Relaxed structures from a DFT study of interstitial H in amorphous In-Ga-Zn oxide (In:Ga:Zn = 1:4:1)

They can include metastable forms and reference structures, such as a clean host or a free molecule. Learned potentials proposed many of the starting structures, and made any amorphous part.

A periodic cell (Ga48HIn12O102Zn12, charge +1), relaxed in HSE06:
175
Lattice="12.9088 0 0 0 12.9088 0 0 0 12.9088" pbc="T T T"
In 2.759 10.089 0.03
O 8.129 1.281 0.173
In 1.341 0.153 0.265
O 10.873 9.317 0.316
Ga 7.277 4.25 0.465
O 6.835 6.093 0.47
O 4.946 10.815 0.472
O 12.58 1.283 0.704
O 0.144 3.716 0.93
Zn 11.078 0.084 0.955
H 6.388 2.176 1.066
Ga 0.878 5.405 1.083
Ga 6.364 9.598 1.131
O 12.801 11.508 1.128
Ga 4.579 12.522 1.117
O 10.216 2.041 1.183
Ga 8.761 6.652 1.196
O 7.877 10.696 1.217
O 4.222 6.696 1.383
In 11.819 7.907 1.545
O 2.794 12.342 1.473
O 3.911 2.9 1.571
O 6.817 2.73 1.745
O 8.675 4.814 1.659
Ga 8.635 1.613 2.043
Ga 11.819 2.696 1.96
O 7.619 7.887 2.048
O 2.323 9.672 1.986
O 0.574 6.874 2.129
Ga 5.945 6.976 2.086
O 10.154 7.078 2.371
O 5.344 8.842 2.5
Ga 0.738 10.57 2.532
O 9.301 12.813 2.75
O 4.918 0.356 2.761
Ga 2.589 3.143 2.827
O 1.773 4.752 2.795
Zn 3.526 5.786 3.005
Ga 8.414 11.113 2.985
O 11.328 4.107 3.087
Ga 3.589 9.043 3.127
O 12.67 9.135 3.088
In 5.332 2.401 3.237
Ga 9.505 4.382 3.261
O 11.895 1.359 3.433
O 1.856 1.586 3.395
O 5.523 5.959 3.547
Zn 2.899 12.807 3.498
O 8.819 2.634 3.596
O 2.838 7.468 3.782
Ga 0.85 7.752 3.837
O 9.451 9.947 3.864
O 1.342 11.62 3.88
In 9 7.871 3.964
O 6.872 11.124 3.959
Ga 10.642 0.172 4.112
O 3.942 3.671 4.109
Zn 12.9 4.736 4.124
O 8.86 5.652 4.434
Zn 5.718 12.519 4.422
Zn 6.061 9.442 4.538
O 4.149 10.164 4.454
O 11.508 11.557 4.547
Ga 0.442 1.58 4.577
O 6.341 1.456 4.8
O 12.751 6.495 4.783
O 7.179 7.928 4.995
O 0.473 3.246 5.305
Ga 5.989 6.526 5.257
O 1.414 8.597 5.443
Ga 0.348 11.431 5.441
O 3.954 12.769 5.352
In 8.176 1.898 5.549
O 10.425 8.273 5.515
Ga 10.613 10.131 5.493
O 9.808 0.642 5.66
Ga 2.919 7.528 5.818
Ga 3.895 4.349 5.891
O 4.749 7.758 5.914
Ga 3.494 11.039 5.949
O 0.412 0.367 5.971
Ga 11.662 7.096 6.102
O 5.607 4.943 6.213
Ga 8.924 5.327 6.231
O 2.658 5.697 6.165
O 8.26 3.639 6.519
O 12.327 10.203 6.517
O 1.823 11.018 6.64
Zn 4.323 1.314 6.654
O 3.085 2.914 6.697
O 10.638 5.666 6.671
O 9.534 10.905 6.855
Ga 1.319 3.385 6.954
O 4.667 10.401 7.2
Ga 0.974 9.367 7.251
Ga 9.994 12.627 7.349
O 7.683 5.968 7.439
O 5.806 2.429 7.567
Ga 6.726 4.113 7.647
Zn 5.345 8.57 7.593
O 12.496 7.611 7.724
O 2.406 8.107 7.653
Ga 0.393 0.375 7.823
O 0.384 4.718 7.766
O 8.665 1.007 7.947
Zn 11.389 4.753 8.132
In 1.54 6.314 8.174
O 11.562 0.016 8.289
O 0.838 2.127 8.255
O 4.425 0.289 8.404
O 7.045 8.69 8.462
O 10.986 2.957 8.619
In 8.566 10.062 8.612
Ga 5.024 11.479 8.63
O 6.87 11.521 8.654
Ga 7.929 7.137 8.821
O 9.531 8.125 8.793
Ga 9.305 2.417 9.027
O 8.066 3.693 9.15
O 4.618 7.529 9.087
Ga 11.227 7.54 9.082
Ga 5.224 1.807 9.188
O 1.33 9.777 9.232
O 1.502 12.724 9.181
O 5.751 4.533 9.263
O 2.873 5.096 9.264
Ga 7.828 12.889 9.347
O 9.375 11.841 9.422
Ga 12.524 2.663 9.553
Ga 4.502 5.795 9.602
O 11.022 5.822 9.708
In 3.077 8.73 9.751
O 4.404 10.468 10.058
O 6.701 1.199 10.208
Zn 2.297 1.264 10.172
Ga 1.11 11.273 10.208
O 1.344 7.059 10.261
O 3.912 2.276 10.357
In 10.975 12.757 10.45
O 7.45 6.317 10.455
O 9.469 1.417 10.619
Ga 7.118 4.339 10.588
O 11.577 8.354 10.701
O 12.474 1.31 10.811
O 0.377 3.824 10.753
Zn 1.736 5.116 10.818
O 12.33 11.27 10.96
O 8.814 9.671 11.213
O 4.8 6.16 11.44
Zn 5.746 10.402 11.384
Ga 0.253 7.755 11.523
O 7.168 11.819 11.612
In 10.847 5.333 11.688
Ga 6.407 7.035 11.787
Ga 10.043 8.501 11.752
O 2.074 11.646 11.765
O 8.514 4.022 11.946
O 3.263 8.425 11.887
Ga 6.785 0.671 11.981
O 11.082 3.361 12.01
O 1.978 1.874 12.136
O 6.014 3.619 12.093
Ga 9.503 2.42 12.216
Ga 0.027 2.657 12.22
In 4.061 2.679 12.401
O 9.559 6.853 12.428
O 6.308 8.76 12.368
Ga 8.67 11.057 12.406
O 10.252 11.999 12.485
Ga 3.531 6.755 12.634
O 0.658 9.192 12.593
Ga 12.176 10.466 12.592
O 2.222 5.463 12.687
O 12.42 6.43 12.675
O 5.189 0.876 12.839

A periodic cell (Ga48HIn12O102Zn12, charge -1), relaxed in r2SCAN:
175
Lattice="12.9088 0 0 0 12.9088 0 0 0 12.9088" pbc="T T T"
In 2.836 10.141 0.036
In 1.276 0.098 0.259
O 8.18 1.363 0.269
O 10.653 9.291 0.272
O 4.876 10.768 0.505
O 12.533 1.265 0.691
Ga 7.309 4.01 0.699
O 6.494 5.679 0.831
Ga 6.255 9.576 0.86
O 0.182 3.688 0.984
Zn 10.989 0.105 1.092
Ga 0.8 5.423 1.133
O 7.806 10.655 1.09
O 12.751 11.485 1.148
Ga 4.578 12.498 1.083
O 10.233 2.088 1.301
Ga 9.002 6.504 1.413
O 2.77 12.286 1.448
O 4.105 6.892 1.545
In 11.87 8.026 1.475
O 3.898 2.934 1.567
O 8.877 4.694 1.734
Ga 11.864 2.679 2.022
O 2.349 9.607 1.971
O 7.009 2.764 2.058
O 0.589 6.921 2.142
Ga 8.591 1.699 2.161
Ga 5.98 6.91 2.19
O 7.737 7.613 2.159
O 5.503 8.843 2.445
O 10.36 7.087 2.513
Ga 0.786 10.563 2.505
O 4.897 0.346 2.736
O 9.331 12.813 2.713
Ga 2.593 3.151 2.84
O 1.758 4.761 2.865
Ga 8.401 11.106 2.864
Ga 3.684 8.919 3.018
Zn 3.503 5.778 3.106
O 12.694 9.172 3.133
In 5.367 2.402 3.166
O 11.427 4.085 3.182
O 1.873 1.569 3.372
Ga 9.596 4.277 3.391
O 11.929 1.322 3.461
Zn 2.925 12.791 3.477
O 5.438 6.049 3.713
O 9.014 2.534 3.833
O 9.434 9.984 3.815
O 2.83 7.475 3.865
Ga 0.839 7.759 3.862
O 6.897 11.177 3.9
O 1.365 11.622 3.868
In 9.027 7.898 3.972
O 3.965 3.664 4.112
Ga 10.591 0.226 4.166
Zn 0.081 4.727 4.18
O 8.887 5.63 4.447
Zn 6.129 9.48 4.447
O 4.191 10.037 4.424
Zn 5.735 12.535 4.394
Ga 0.482 1.554 4.585
O 11.505 11.608 4.567
O 12.758 6.479 4.816
O 6.247 1.467 4.925
O 7.197 7.997 5.062
O 0.534 3.213 5.335
O 3.972 12.719 5.318
Ga 6.039 6.564 5.398
Ga 0.376 11.431 5.435
O 10.484 8.346 5.46
O 1.375 8.522 5.541
Ga 10.604 10.207 5.507
O 9.8 0.667 5.742
In 8.104 1.876 5.748
Ga 3.946 4.326 5.898
Ga 2.93 7.494 5.854
Ga 3.566 10.975 5.912
O 0.495 0.355 5.987
Ga 11.676 7.159 6.101
O 4.75 7.695 6.105
Ga 8.928 5.336 6.233
O 2.661 5.647 6.173
O 5.643 4.929 6.282
O 12.336 10.255 6.542
Zn 4.482 1.295 6.577
O 1.89 10.96 6.606
O 3.16 2.877 6.718
O 8.277 3.682 6.658
O 10.605 5.78 6.748
O 9.506 10.991 6.842
Ga 1.401 3.379 6.969
O 4.804 10.434 7.162
O 7.652 6.14 7.325
Ga 0.971 9.368 7.264
Ga 9.961 12.698 7.449
O 5.833 2.469 7.604
Ga 6.72 4.15 7.746
O 0.382 4.684 7.743
O 12.555 7.652 7.716
O 2.478 8.092 7.731
Zn 5.294 8.601 7.693
Ga 0.418 0.396 7.83
O 8.62 1.085 8.021
Zn 11.39 4.763 8.117
In 1.458 6.333 8.184
O 11.591 0.091 8.302
O 0.889 2.143 8.291
O 9.732 8.386 8.275
O 4.471 0.265 8.381
Ga 8.209 7.343 8.545
O 10.97 2.998 8.668
O 7.019 8.764 8.719
In 8.614 10.202 8.652
Ga 5.091 11.464 8.677
O 6.935 11.594 8.729
Ga 11.219 7.614 9.05
Ga 9.255 2.487 9.093
Ga 5.184 1.802 9.195
O 1.231 9.784 9.213
O 1.528 12.708 9.171
O 8.118 3.876 9.277
O 5.783 4.634 9.336
O 2.836 5.185 9.285
O 4.737 7.598 9.375
O 9.464 11.952 9.403
Ga 12.547 2.734 9.555
Ga 4.466 5.803 9.733
O 11.265 5.876 9.69
Ga 7.825 12.907 9.68
In 2.945 8.706 9.8
O 4.512 10.255 9.976
Zn 2.225 1.313 10.164
O 6.699 1.433 10.199
Ga 1.056 11.283 10.203
O 3.835 2.342 10.311
O 8.79 7.011 10.254
O 1.257 7.128 10.286
Zn 5.932 8.994 10.499
In 11.023 12.852 10.479
O 9.489 1.474 10.677
O 11.403 8.385 10.71
O 12.557 1.345 10.794
O 0.455 3.835 10.773
Ga 7.081 4.302 10.78
H 8.151 6.497 10.795
Zn 1.726 5.209 10.885
O 12.295 11.284 10.963
O 8.68 9.764 11.134
Ga 0.095 7.776 11.536
O 7.442 12.293 11.494
In 10.769 5.345 11.645
O 4.58 5.913 11.608
Ga 9.765 8.41 11.696
O 2.052 11.614 11.735
O 3.172 8.406 11.922
O 11.129 3.371 12.002
Ga 6.385 6.423 12.012
Ga 6.735 1.084 12.061
O 8.546 4.013 12.099
O 1.956 1.845 12.168
Ga 0.056 2.673 12.246
O 6.119 3.231 12.175
Ga 9.559 2.433 12.331
O 6.269 8.346 12.335
Ga 8.624 11.188 12.332
In 4.015 2.621 12.41
O 10.322 11.963 12.54
O 9.533 6.786 12.598
Ga 11.941 10.51 12.604
O 5.038 0.754 12.688
O 12.358 6.403 12.686
O 0.431 9.165 12.698
O 2.142 5.489 12.767
Ga 3.45 6.785 12.774

A periodic cell (Ga48HIn12O102Zn12, charge -1), relaxed in HSE06:
175
Lattice="12.9088 0 0 0 12.9088 0 0 0 12.9088" pbc="T T T"
In 2.946 10.185 0.021
In 1.291 0.078 0.255
O 8.206 1.384 0.266
O 10.628 9.296 0.277
O 4.938 10.792 0.517
O 12.567 1.255 0.702
Ga 7.331 4.013 0.684
O 6.501 5.673 0.837
Ga 6.288 9.56 0.877
O 0.198 3.675 0.978
Zn 11.014 0.107 1.068
Ga 0.771 5.42 1.116
O 7.826 10.648 1.104
O 12.773 11.474 1.126
Ga 4.614 12.513 1.108
O 10.263 2.078 1.287
Ga 8.982 6.529 1.407
O 2.802 12.296 1.425
O 4.109 6.897 1.518
In 11.87 8.036 1.471
O 3.922 2.923 1.565
O 8.892 4.718 1.724
O 2.384 9.631 1.925
Ga 11.883 2.673 2.021
O 7.04 2.773 2.048
Ga 8.622 1.714 2.154
O 0.534 6.875 2.171
Ga 5.962 6.902 2.188
O 7.711 7.62 2.159
O 5.487 8.844 2.442
O 10.335 7.13 2.496
Ga 0.816 10.555 2.473
O 9.334 12.823 2.727
O 4.892 0.354 2.76
Ga 2.634 3.142 2.852
O 1.789 4.744 2.861
Ga 8.409 11.117 2.876
Ga 3.676 8.949 3.026
Zn 3.464 5.825 3.073
O 12.726 9.171 3.109
In 5.411 2.399 3.16
O 11.454 4.093 3.157
O 1.881 1.577 3.388
Ga 9.631 4.307 3.37
O 11.942 1.328 3.466
Zn 2.931 12.802 3.479
O 5.394 6.051 3.706
O 9.064 2.564 3.808
O 2.803 7.513 3.85
O 9.424 9.986 3.832
O 1.378 11.609 3.848
Ga 0.815 7.753 3.873
O 6.897 11.184 3.892
In 9.023 7.904 3.977
O 3.997 3.59 4.131
Ga 10.61 0.224 4.161
Zn 0.1 4.739 4.17
Zn 6.136 9.483 4.42
O 4.195 10.053 4.427
Zn 5.763 12.562 4.42
O 8.924 5.635 4.451
Ga 0.488 1.564 4.594
O 11.51 11.605 4.563
O 12.735 6.48 4.829
O 6.354 1.47 4.855
O 7.18 7.977 5.037
O 0.517 3.218 5.341
O 3.996 12.729 5.349
Ga 6.007 6.562 5.388
Ga 0.386 11.429 5.416
O 10.483 8.347 5.459
Ga 10.61 10.206 5.507
O 1.361 8.495 5.559
O 9.822 0.678 5.736
In 8.163 1.907 5.689
Ga 3.939 4.31 5.884
Ga 2.914 7.476 5.854
Ga 3.58 10.982 5.918
O 0.499 0.349 5.983
O 2.662 5.635 6.134
Ga 11.657 7.15 6.118
O 4.73 7.695 6.101
Ga 8.915 5.334 6.235
O 5.629 4.929 6.276
O 12.347 10.258 6.527
O 8.246 3.683 6.644
O 1.896 10.95 6.579
Zn 4.374 1.283 6.654
O 3.121 2.89 6.726
O 10.582 5.781 6.777
O 9.511 10.999 6.835
Ga 1.37 3.398 6.976
O 4.79 10.438 7.185
O 7.645 6.146 7.315
Ga 0.976 9.373 7.255
Ga 9.958 12.704 7.443
O 5.775 2.466 7.615
Ga 6.689 4.129 7.737
O 0.376 4.718 7.738
O 12.526 7.651 7.733
O 2.465 8.081 7.739
Zn 5.277 8.599 7.69
Ga 0.401 0.405 7.825
O 8.631 1.07 8.03
Zn 11.389 4.77 8.142
In 1.433 6.355 8.211
O 11.582 0.087 8.303
O 0.842 2.153 8.279
O 9.714 8.391 8.28
O 4.452 0.254 8.435
Ga 8.191 7.347 8.533
In 8.605 10.203 8.622
O 10.954 3.008 8.694
O 7.013 8.772 8.704
Ga 5.09 11.458 8.698
O 6.932 11.587 8.74
Ga 9.244 2.471 9.101
Ga 11.189 7.607 9.061
Ga 5.194 1.79 9.22
O 1.258 9.803 9.194
O 1.506 12.726 9.176
O 8.087 3.843 9.271
O 5.782 4.661 9.324
O 2.827 5.218 9.289
O 4.723 7.612 9.379
O 9.464 11.925 9.404
Ga 12.518 2.699 9.579
Ga 4.461 5.816 9.732
O 11.24 5.875 9.721
Ga 7.838 12.888 9.686
In 2.941 8.714 9.801
O 4.509 10.257 9.998
Zn 2.229 1.32 10.18
O 6.71 1.408 10.201
O 8.761 7.017 10.239
Ga 1.053 11.286 10.196
O 3.854 2.336 10.339
O 1.229 7.133 10.295
Zn 5.94 8.996 10.496
In 11.019 12.819 10.475
O 9.505 1.461 10.677
O 11.38 8.379 10.715
O 12.536 1.317 10.811
O 0.501 3.772 10.764
Ga 7.079 4.319 10.773
H 8.15 6.483 10.776
Zn 1.706 5.205 10.883
O 12.297 11.259 10.96
O 8.659 9.757 11.152
Ga 0.054 7.743 11.547
O 7.472 12.297 11.507
O 4.562 5.939 11.605
In 10.723 5.332 11.662
Ga 9.752 8.415 11.704
O 2.042 11.585 11.737
O 3.144 8.435 11.916
O 11.149 3.371 11.988
Ga 6.365 6.419 12.025
Ga 6.771 1.085 12.061
O 8.576 4.018 12.088
O 1.976 1.814 12.176
O 6.141 3.234 12.166
Ga 9.582 2.432 12.316
Ga 0.072 2.654 12.251
O 6.262 8.343 12.344
Ga 8.637 11.177 12.343
In 4.044 2.591 12.425
O 10.332 11.957 12.535
O 9.501 6.789 12.586
Ga 11.941 10.486 12.602
O 5.085 0.757 12.712
O 12.32 6.369 12.691
O 0.358 9.097 12.744
O 2.109 5.539 12.759
Ga 3.428 6.813 12.76

A periodic cell (Ga48HIn12O102Zn12, charge -1), relaxed in r2SCAN:
175
Lattice="12.9088 0 0 0 12.9088 0 0 0 12.9088" pbc="T T T"
O 8.112 1.334 0.235
In 1.226 0.127 0.251
O 10.743 9.288 0.364
O 4.731 10.907 0.536
Ga 7.223 4.083 0.603
O 6.785 5.917 0.64
O 12.486 1.297 0.706
O 0.153 3.752 0.941
Ga 6.154 9.799 0.856
Zn 10.914 0.146 1.101
Ga 0.989 5.424 1.076
O 7.794 10.707 1.076
Ga 4.445 12.633 1.094
O 12.744 11.518 1.162
O 10.164 2.1 1.28
Ga 9.007 6.464 1.311
O 4.229 6.825 1.478
In 11.886 7.925 1.501
O 2.673 12.447 1.531
O 3.862 2.922 1.57
O 8.833 4.667 1.711
Ga 11.806 2.723 1.98
O 6.941 2.826 1.969
O 2.366 9.662 1.957
Ga 8.52 1.746 2.123
O 0.684 6.928 2.102
Ga 6.063 6.977 2.127
O 7.82 7.638 2.175
O 5.506 8.893 2.393
O 10.36 7.006 2.502
Ga 0.777 10.576 2.499
O 4.889 0.405 2.739
O 9.311 12.817 2.688
O 1.775 4.78 2.834
Ga 2.58 3.158 2.854
Ga 8.403 11.109 2.862
Ga 3.698 8.977 3.01
Zn 3.584 5.776 3.053
O 12.7 9.155 3.095
In 5.36 2.447 3.159
O 11.368 4.087 3.176
Ga 9.524 4.295 3.383
O 11.864 1.343 3.46
O 1.827 1.625 3.45
Zn 2.86 12.845 3.525
O 5.531 6.042 3.62
O 8.932 2.534 3.808
O 2.892 7.476 3.815
Ga 0.885 7.769 3.821
O 9.417 9.97 3.825
O 6.89 11.194 3.887
O 1.338 11.61 3.886
In 9.031 7.861 3.954
O 3.96 3.737 4.095
Zn 0.029 4.753 4.127
Ga 10.548 0.214 4.153
O 4.205 10.066 4.417
Zn 5.698 12.54 4.361
O 8.813 5.639 4.458
Zn 6.147 9.498 4.459
Ga 0.392 1.598 4.603
O 11.464 11.601 4.582
O 12.785 6.509 4.788
O 6.197 1.48 4.92
O 7.193 8.005 5.067
Ga 6.037 6.564 5.325
O 3.935 12.728 5.304
O 0.446 3.261 5.352
Ga 0.334 11.44 5.434
O 10.422 8.31 5.519
O 1.407 8.57 5.469
Ga 10.564 10.177 5.502
O 9.705 0.568 5.728
In 8.068 1.855 5.729
Ga 2.932 7.524 5.816
Ga 3.923 4.355 5.896
Ga 3.527 10.984 5.894
O 0.441 0.371 5.986
Ga 11.666 7.131 6.077
O 4.75 7.698 6.051
O 5.626 4.954 6.245
O 2.639 5.683 6.194
Ga 8.903 5.358 6.254
Zn 4.481 1.316 6.543
O 12.315 10.221 6.515
O 8.258 3.675 6.584
O 10.648 5.674 6.615
O 1.859 10.976 6.616
O 3.129 2.899 6.686
O 9.501 10.86 6.92
Ga 1.366 3.363 6.957
O 4.796 10.441 7.12
Ga 0.944 9.367 7.237
O 7.648 6.067 7.432
Ga 9.902 12.608 7.455
O 5.819 2.47 7.575
Zn 5.338 8.613 7.622
Ga 6.724 4.147 7.699
O 12.487 7.616 7.72
O 2.413 8.111 7.677
Ga 0.378 0.387 7.833
O 0.392 4.645 7.847
O 8.572 1.029 8.007
Zn 11.354 4.738 8.066
In 1.514 6.296 8.152
O 11.549 0.055 8.284
O 4.452 0.304 8.343
O 0.885 2.128 8.288
O 10.977 2.957 8.628
Ga 5.021 11.498 8.627
O 9.517 8.11 8.701
O 6.969 8.711 8.832
In 8.62 10.08 8.777
O 6.873 11.503 8.772
Ga 7.961 7.099 8.907
Ga 9.269 2.427 9.051
Ga 11.217 7.552 9.11
Ga 5.164 1.843 9.181
O 8.094 3.769 9.181
O 1.147 9.773 9.216
O 1.506 12.689 9.155
O 5.745 4.563 9.304
O 4.662 7.662 9.257
O 2.921 5.246 9.351
O 9.426 11.931 9.388
Ga 12.559 2.774 9.534
O 11.01 5.804 9.64
Ga 7.776 12.868 9.628
Ga 4.58 5.877 9.741
In 2.873 8.691 9.741
O 4.3 10.36 9.924
Zn 2.231 1.256 10.167
O 6.65 1.385 10.222
O 1.227 7.107 10.202
Ga 1.046 11.28 10.211
O 3.796 2.332 10.293
Zn 5.75 9.177 10.395
O 7.53 6.245 10.496
In 11.004 12.861 10.455
O 9.464 1.449 10.66
Ga 7.102 4.281 10.662
O 12.562 1.374 10.76
O 0.294 3.98 10.799
O 11.434 8.293 10.783
Zn 1.747 5.217 10.881
O 12.285 11.322 10.974
O 8.897 9.777 11.083
O 5.001 6.198 11.533
Ga 0.217 7.87 11.516
O 7.405 12.186 11.463
In 11.192 5.274 11.623
O 2.053 11.666 11.736
O 3.065 8.321 11.878
Ga 9.813 8.377 11.895
Ga 6.699 0.919 12.047
O 11.084 3.301 12.032
O 8.427 3.979 12.033
Ga 6.755 7.011 12.018
O 1.906 1.893 12.144
O 5.969 3.506 12.112
Ga 0.026 2.66 12.242
Ga 9.471 2.448 12.296
O 5.983 8.726 12.259
Ga 8.649 11.156 12.307
In 3.979 2.731 12.383
H 8.152 7.904 12.446
O 12.698 6.405 12.636
O 9.955 6.626 12.614
O 0.524 9.294 12.618
Ga 11.951 10.553 12.627
O 10.321 11.959 12.554
O 4.993 0.842 12.682
O 2.415 5.348 12.716
Ga 3.674 6.743 12.673
In 2.768 10.088 12.879

A periodic cell (Ga48HIn12O102Zn12, charge -1), relaxed in HSE06:
175
Lattice="12.9088 0 0 0 12.9088 0 0 0 12.9088" pbc="T T T"
In 1.233 0.131 0.25
O 8.123 1.339 0.232
O 10.794 9.271 0.358
O 4.729 10.908 0.536
Ga 7.216 4.084 0.598
O 12.5 1.296 0.713
O 6.764 5.91 0.652
O 0.157 3.752 0.936
Ga 6.15 9.798 0.854
Zn 10.916 0.152 1.079
Ga 0.985 5.424 1.067
O 7.795 10.697 1.085
O 12.771 11.514 1.145
Ga 4.447 12.626 1.107
O 10.175 2.095 1.265
Ga 8.974 6.486 1.292
O 4.222 6.852 1.461
In 11.872 7.914 1.531
O 2.675 12.47 1.527
O 3.872 2.908 1.565
O 8.831 4.687 1.699
O 2.379 9.685 1.932
Ga 11.81 2.721 1.974
O 6.952 2.826 1.964
Ga 8.534 1.756 2.111
O 0.645 6.896 2.12
Ga 6.042 6.973 2.131
O 7.793 7.62 2.204
O 5.496 8.901 2.39
O 10.323 7.024 2.488
Ga 0.795 10.581 2.485
O 9.306 12.822 2.697
O 4.88 0.399 2.75
O 1.803 4.774 2.82
Ga 2.607 3.154 2.863
Ga 8.4 11.111 2.87
Zn 3.55 5.815 3.023
Ga 3.692 8.998 3.002
In 5.377 2.43 3.147
O 12.724 9.155 3.075
O 11.378 4.092 3.155
Ga 9.541 4.325 3.358
O 11.86 1.348 3.466
O 1.823 1.638 3.459
Zn 2.855 12.859 3.528
O 5.483 6.048 3.617
O 8.96 2.561 3.779
O 2.868 7.508 3.801
Ga 0.872 7.768 3.829
O 9.405 9.964 3.83
O 6.891 11.198 3.892
O 1.333 11.612 3.879
In 9.015 7.857 3.962
O 3.981 3.681 4.107
Zn 0.028 4.76 4.125
Ga 10.551 0.211 4.151
Zn 6.145 9.5 4.444
O 4.197 10.074 4.413
Zn 5.712 12.559 4.376
O 8.835 5.634 4.47
Ga 0.388 1.601 4.604
O 11.455 11.6 4.587
O 12.762 6.513 4.787
O 6.255 1.486 4.878
O 7.175 7.988 5.061
O 0.435 3.262 5.349
Ga 6.005 6.563 5.314
O 3.945 12.738 5.32
Ga 0.334 11.441 5.427
O 10.42 8.309 5.508
O 1.394 8.552 5.48
Ga 10.561 10.173 5.503
O 9.703 0.578 5.724
In 8.104 1.886 5.661
Ga 2.922 7.52 5.811
Ga 3.924 4.345 5.886
Ga 3.534 10.99 5.891
O 0.431 0.369 5.985
O 4.734 7.704 6.045
Ga 11.653 7.126 6.087
O 5.621 4.957 6.242
O 2.652 5.682 6.175
Ga 8.899 5.345 6.263
O 12.318 10.224 6.505
Zn 4.414 1.314 6.591
O 8.242 3.663 6.587
O 10.635 5.677 6.639
O 1.862 10.967 6.592
O 3.1 2.91 6.686
O 9.502 10.86 6.923
Ga 1.342 3.374 6.955
O 4.8 10.447 7.115
Ga 0.944 9.37 7.229
O 7.661 6.049 7.451
Ga 9.893 12.607 7.452
O 5.773 2.477 7.594
Zn 5.332 8.616 7.617
Ga 6.709 4.136 7.703
O 12.474 7.623 7.72
O 2.403 8.106 7.677
Ga 0.353 0.404 7.831
O 0.4 4.681 7.821
O 8.582 1.002 8.035
Zn 11.371 4.748 8.084
In 1.53 6.301 8.158
O 11.531 0.063 8.286
O 0.837 2.145 8.276
O 4.45 0.29 8.369
Ga 5.03 11.487 8.626
O 10.959 2.975 8.655
O 9.515 8.109 8.714
O 6.972 8.703 8.828
In 8.619 10.066 8.77
O 6.878 11.486 8.778
Ga 7.959 7.095 8.913
Ga 9.26 2.411 9.062
Ga 11.218 7.556 9.11
Ga 5.178 1.818 9.203
O 8.064 3.732 9.19
O 4.649 7.672 9.249
O 1.168 9.793 9.2
O 1.482 12.71 9.151
O 5.757 4.6 9.302
O 2.926 5.261 9.36
O 9.43 11.893 9.405
Ga 12.531 2.749 9.556
Ga 7.789 12.842 9.629
O 11.033 5.816 9.659
Ga 4.581 5.893 9.744
In 2.87 8.7 9.732
O 4.299 10.357 9.912
Zn 2.239 1.244 10.189
O 6.656 1.342 10.235
O 1.233 7.116 10.199
Ga 1.046 11.29 10.202
O 3.816 2.307 10.318
Zn 5.739 9.17 10.392
O 7.542 6.258 10.513
In 10.998 12.841 10.454
O 9.481 1.44 10.669
Ga 7.097 4.297 10.664
O 12.54 1.36 10.778
O 0.306 3.955 10.794
O 11.451 8.302 10.775
Zn 1.737 5.218 10.879
O 12.288 11.32 10.966
O 8.892 9.734 11.113
O 5.007 6.224 11.528
Ga 0.221 7.867 11.515
O 7.433 12.158 11.47
In 11.191 5.279 11.631
O 2.051 11.678 11.729
O 3.09 8.345 11.857
Ga 9.853 8.37 11.895
O 11.088 3.315 12.031
O 8.417 3.973 12.033
Ga 6.767 7.018 12.037
Ga 6.727 0.874 12.053
O 1.912 1.884 12.147
O 5.958 3.533 12.108
Ga 0.031 2.659 12.246
Ga 9.474 2.456 12.286
O 6.002 8.736 12.254
Ga 8.665 11.123 12.319
In 4.013 2.695 12.392
O 12.69 6.41 12.631
O 9.949 6.627 12.599
H 8.147 7.882 12.553
O 0.563 9.305 12.577
Ga 11.988 10.544 12.619
O 10.33 11.934 12.558
O 5.032 0.829 12.708
O 2.401 5.393 12.711
Ga 3.676 6.764 12.658
In 2.772 10.097 12.855
